Relaxed structures: P-3m1 MgBr2(0001) on Cmcm InI(010)

9 cells of MgBr2(0001) on 5 of InI(010), with [1-100] along [101]; the film is strained by +2.6% and −2.2% in the plane and +0.4% along its normal. The learned potential PET-MAD placed the film on the substrate, for up to three pairs of terminations. DFT then relaxed up to 6 Å on each side of the interface, with the rest of the substrate held and the rest of the film rigid, and the same atoms of each slab alone.

The interface (54 Br, 40 I, 40 In and 27 Mg atoms), relaxed in r2SCAN+rVV10:
161
Lattice="4.711 4.8519 0 -14.133 9.7038 0 0 0 56" pbc="T T F"
In -3.525 4.851 7.318
In 1.186 4.851 7.318
In -12.947 9.703 7.318
In -8.236 9.703 7.318
In -3.525 9.703 7.318
I -1.167 2.431 7.891
I -10.589 7.283 7.891
I -5.878 7.283 7.891
I -1.167 7.283 7.891
I -10.589 12.135 7.891
I -3.53 4.852 10.527
I 1.181 4.852 10.527
I -12.952 9.704 10.527
I -8.241 9.704 10.527
I -3.53 9.704 10.527
In -1.184 2.416 11.106
In -5.895 7.268 11.106
In -1.184 7.268 11.106
In -10.606 12.119 11.106
In -5.895 12.119 11.106
In -3.533 2.426 13.621
In 1.178 2.426 13.621
In -8.244 7.278 13.621
In -3.533 7.278 13.621
In -8.244 12.13 13.621
I -5.889 4.852 14.21
I -1.178 4.852 14.21
I 3.533 4.852 14.21
I -10.6 9.704 14.21
I -5.889 9.704 14.21
I -3.533 2.426 16.829
I 1.178 2.426 16.829
I -8.244 7.278 16.829
I -3.533 7.278 16.829
I -8.244 12.13 16.829
In -5.889 4.852 17.417
In -1.178 4.852 17.417
In 3.533 4.852 17.417
In -10.6 9.704 17.417
In -5.889 9.704 17.417
In -3.533 4.852 19.936
In 1.178 4.852 19.936
In -12.955 9.704 19.936
In -8.244 9.704 19.936
In -3.533 9.704 19.936
I -1.178 2.426 20.524
I -10.6 7.278 20.524
I -5.889 7.278 20.524
I -1.178 7.278 20.524
I -10.6 12.13 20.524
I -3.533 4.852 23.143
I 1.178 4.852 23.143
I -12.955 9.704 23.143
I -8.244 9.704 23.143
I -3.533 9.704 23.143
In -1.178 2.426 23.731
In -10.6 7.278 23.731
In -5.889 7.278 23.731
In -1.178 7.278 23.731
In -10.6 12.13 23.731
In 1.172 2.414 26.264
In -8.256 7.26 26.268
In -3.534 7.277 26.262
In 1.169 7.267 26.27
In -8.245 12.127 26.268
I -1.19 4.84 26.796
I 3.523 4.842 26.806
I -5.886 4.855 26.809
I -10.599 9.705 26.803
I -5.909 9.685 26.803
I 1.157 2.409 29.482
I -8.285 7.239 29.487
I -3.524 7.288 29.48
I 1.154 7.253 29.491
I -8.235 12.133 29.487
In -1.211 4.821 29.969
In 3.513 4.823 29.981
In -5.868 4.875 29.986
In -5.942 9.642 29.977
In -10.588 9.726 29.978
Br -0.605 1.777 33.232
Br -3.23 4.458 33.223
Br 0.461 5.531 33.235
Br -5.839 7.155 33.218
Br -2.174 8.217 33.24
Br -12.129 8.769 33.238
Br -8.446 9.844 33.219
Br -4.783 10.935 33.244
Br -11.066 12.53 33.224
Mg -1.119 3.922 34.732
Mg 2.554 4.993 34.733
Mg -7.394 5.535 34.734
Mg -3.741 6.609 34.727
Mg -0.068 7.688 34.733
Mg -10.014 8.235 34.734
Mg -6.349 9.307 34.731
Mg -12.634 10.928 34.73
Mg -8.969 11.998 34.727
Br -2.678 2.302 36.231
Br 0.989 3.377 36.23
Br -5.295 4.995 36.23
Br -1.633 6.069 36.228
Br -7.909 7.693 36.231
Br -4.248 8.765 36.229
Br -10.527 10.385 36.229
Br -6.867 11.463 36.229
Br -9.483 14.159 36.228
Br -0.5 1.753 39.495
Br -3.117 4.448 39.495
Br 0.547 5.526 39.495
Br -5.734 7.144 39.495
Br -2.07 8.222 39.495
Br -12.015 8.761 39.495
Br -8.351 9.839 39.495
Br -4.687 10.918 39.495
Br -10.969 12.535 39.495
Mg -1.018 3.909 40.993
Mg 2.646 4.988 40.993
Mg -7.3 5.527 40.993
Mg -3.635 6.605 40.993
Mg 0.029 7.683 40.993
Mg -9.917 8.222 40.993
Mg -6.253 9.3 40.993
Mg -12.534 10.918 40.993
Mg -8.87 11.996 40.993
Br -2.584 2.29 42.489
Br 1.08 3.369 42.489
Br -5.202 4.986 42.489
Br -1.538 6.064 42.489
Br -7.819 7.681 42.489
Br -4.155 8.76 42.489
Br -10.436 10.377 42.489
Br -6.772 11.455 42.489
Br -9.389 14.151 42.489
Br -0.394 1.748 45.753
Br -3.011 4.444 45.753
Br 0.653 5.522 45.753
Br -5.629 7.139 45.753
Br -1.964 8.217 45.753
Br -11.91 8.757 45.753
Br -8.246 9.835 45.753
Br -4.582 10.913 45.753
Br -10.863 12.53 45.753
Mg -0.909 3.907 47.248
Mg 2.755 4.985 47.248
Mg -7.19 5.524 47.248
Mg -3.526 6.602 47.248
Mg 0.138 7.681 47.248
Mg -9.807 8.22 47.248
Mg -6.143 9.298 47.248
Mg -12.425 10.915 47.248
Mg -8.761 11.993 47.248
Br -2.469 2.285 48.751
Br 1.195 3.363 48.751
Br -5.086 4.981 48.751
Br -1.422 6.059 48.751
Br -7.704 7.676 48.751
Br -4.04 8.754 48.751
Br -10.321 10.372 48.751
Br -6.657 11.45 48.751
Br -9.274 14.146 48.751

The strained slab of P-3m1 MgBr2(0001) alone (54 Br and 27 Mg atoms), relaxed in r2SCAN+rVV10:
81
Lattice="4.711 4.8519 0 -14.133 9.7038 0 0 0 28.8" pbc="T T F"
Br -0.695 1.778 6.636
Br -3.311 4.473 6.637
Br 0.352 5.552 6.638
Br -5.929 7.167 6.64
Br -2.266 8.246 6.639
Br -12.209 8.787 6.641
Br -8.545 9.866 6.64
Br -4.881 10.943 6.639
Br -11.161 12.56 6.638
Mg -1.209 3.935 8.142
Mg 2.455 5.013 8.142
Mg -7.491 5.551 8.142
Mg -3.826 6.628 8.143
Mg -0.162 7.709 8.141
Mg -10.106 8.247 8.145
Mg -6.443 9.326 8.142
Mg -12.726 10.94 8.137
Mg -9.061 12.021 8.145
Br -2.768 2.314 9.637
Br 0.896 3.389 9.636
Br -5.386 5.008 9.638
Br -1.72 6.088 9.637
Br -7.999 7.704 9.638
Br -4.339 8.782 9.639
Br -10.619 10.4 9.637
Br -6.954 11.478 9.639
Br -9.573 14.174 9.638
Br -0.56 1.758 12.908
Br -3.177 4.453 12.908
Br 0.487 5.532 12.908
Br -5.794 7.149 12.908
Br -2.13 8.227 12.908
Br -12.076 8.766 12.908
Br -8.411 9.844 12.908
Br -4.747 10.923 12.908
Br -11.029 12.54 12.908
Mg -1.078 3.914 14.405
Mg 2.586 4.993 14.405
Mg -7.36 5.532 14.405
Mg -3.696 6.61 14.405
Mg -0.031 7.688 14.405
Mg -9.977 8.227 14.405
Mg -6.313 9.306 14.405
Mg -12.594 10.923 14.405
Mg -8.93 12.001 14.405
Br -2.645 2.296 15.902
Br 1.02 3.374 15.902
Br -5.262 4.991 15.902
Br -1.598 6.069 15.902
Br -7.879 7.687 15.902
Br -4.215 8.765 15.902
Br -10.496 10.382 15.902
Br -6.832 11.46 15.902
Br -9.449 14.156 15.902
Br -0.454 1.753 19.166
Br -3.071 4.449 19.166
Br 0.593 5.527 19.166
Br -5.689 7.144 19.166
Br -2.024 8.223 19.166
Br -11.97 8.762 19.166
Br -8.306 9.84 19.166
Br -4.642 10.918 19.166
Br -10.923 12.535 19.166
Mg -0.969 3.912 20.661
Mg 2.695 4.99 20.661
Mg -7.25 5.529 20.661
Mg -3.586 6.607 20.661
Mg 0.078 7.686 20.661
Mg -9.868 8.225 20.661
Mg -6.204 9.303 20.661
Mg -12.485 10.92 20.661
Mg -8.821 11.998 20.661
Br -2.529 2.29 22.164
Br 1.135 3.368 22.164
Br -5.147 4.986 22.164
Br -1.482 6.064 22.164
Br -7.764 7.681 22.164
Br -4.1 8.759 22.164
Br -10.381 10.377 22.164
Br -6.717 11.455 22.164
Br -9.334 14.151 22.164
